Relaxed surfaces of Fe3Sn4 (C2/m)

Miller indices refer to the conventional cell with roughly a = 12.4 Å, b = 4.2 Å, c = 5.3 Å, beta = 108.8°. A slab's termination, or an adsorbate's site, needn't be the most stable one. Unless it was free, the lattice is the bulk crystal's, which may come from another functional.

A (20-1) slab (6 Fe and 8 Sn atoms), relaxed in RPBE:
14
Lattice="4.2552 0 0 -2.1276 6.8685 0 0 0 23.4309" pbc="T T F"
Sn 0 4.716 7.399
Sn 2.128 1.511 8.481
Fe 2.128 4.156 9.151
Fe 2.128 6.849 9.199
Fe 0 2.752 9.612
Sn 0 5.533 10.264
Sn 0 0.979 11.733
Sn 2.128 3.222 11.694
Sn 0 5.536 13.165
Fe 2.128 1.45 13.815
Fe 2.128 4.22 14.229
Fe 0 0.046 14.277
Sn 0 2.69 14.946
Sn 0 6.356 16.028

A (20-1) slab with C added as an adsorbate (1 C, 12 Fe and 16 Sn atoms, net moment 2.3 μB), relaxed in RPBE with the first 14 atoms held:
29
Lattice="2.1276 6.8685 0 -8.5104 0 0 0 0 23.4309" pbc="T T F"
Sn -4.255 4.716 6.149
Sn 0 4.716 6.149
Sn -6.383 1.511 7.231
Sn -2.128 1.511 7.231
Fe -6.383 4.156 7.901
Fe -2.128 4.156 7.901
Fe -6.383 6.849 7.949
Fe -2.128 6.849 7.949
Fe -4.255 2.752 8.362
Fe 0 2.752 8.362
Sn -4.255 5.533 9.014
Sn 0 5.533 9.014
Sn -6.383 3.222 10.444
Sn -2.128 3.222 10.444
Sn -0.005 0.968 10.437
Sn -4.255 0.972 10.466
Sn -4.258 5.496 11.909
Sn -0.01 5.51 11.926
Fe -6.386 1.384 12.578
Fe -2.129 1.427 12.577
Fe 0.001 0.1 12.921
Fe -4.268 0.018 12.958
Fe -2.14 4.184 12.968
Fe -6.379 4.192 13.069
Sn -4.263 2.68 13.647
Sn 0.001 2.705 13.648
C -6.418 5.628 14.145
Sn -4.209 6.402 14.879
Sn -0.063 6.487 14.886

A (20-1) slab with O added as an adsorbate (12 Fe, 1 O and 16 Sn atoms, net moment 0.6 μB), relaxed in RPBE with the first 14 atoms held:
29
Lattice="2.1276 6.8685 0 -8.5104 0 0 0 0 23.4309" pbc="T T F"
Sn -4.255 4.716 6.149
Sn 0 4.716 6.149
Sn -6.383 1.511 7.231
Sn -2.128 1.511 7.231
Fe -6.383 4.156 7.901
Fe -2.128 4.156 7.901
Fe -6.383 6.849 7.949
Fe -2.128 6.849 7.949
Fe -4.255 2.752 8.362
Fe 0 2.752 8.362
Sn -4.255 5.533 9.014
Sn 0 5.533 9.014
Sn -6.383 3.222 10.444
Sn -2.128 3.222 10.444
Sn 0.004 0.982 10.445
Sn -4.244 0.981 10.49
Sn 0.071 5.532 11.913
Sn -4.266 5.525 11.962
Fe -6.357 1.417 12.533
Fe -2.128 1.46 12.591
Fe -0.027 0.035 12.904
Fe -4.244 0.007 12.982
Fe -6.361 4.189 12.97
Fe -2.083 4.234 12.988
Sn 0.055 2.668 13.649
Sn -4.262 2.67 13.696
O -1.699 5.564 14.298
Sn -4.689 6.677 14.899
Sn 0.116 6.771 14.981

A (20-1) slab (12 Fe and 16 Sn atoms), relaxed in RPBE with the first 14 atoms held:
28
Lattice="2.1276 6.8685 0 -8.5104 0 0 0 0 23.4309" pbc="T T F"
Sn -4.255 4.716 6.149
Sn 0 4.716 6.149
Sn -6.383 1.511 7.231
Sn -2.128 1.511 7.231
Fe -6.383 4.156 7.901
Fe -2.128 4.156 7.901
Fe -6.383 6.849 7.949
Fe -2.128 6.849 7.949
Fe -4.255 2.752 8.362
Fe 0 2.752 8.362
Sn -4.255 5.533 9.014
Sn 0 5.533 9.014
Sn -6.383 3.222 10.444
Sn -2.128 3.222 10.444
Sn -4.254 0.981 10.481
Sn 0.002 0.981 10.482
Sn -4.25 5.539 11.916
Sn 0.005 5.54 11.917
Fe -6.378 1.452 12.558
Fe -2.123 1.454 12.558
Fe -4.25 0.045 13.027
Fe 0.004 0.044 13.028
Fe -6.377 4.213 12.976
Fe -2.122 4.212 12.977
Sn -4.25 2.687 13.7
Sn 0.005 2.686 13.7
Sn -4.25 6.369 14.781
Sn 0.005 6.371 14.782
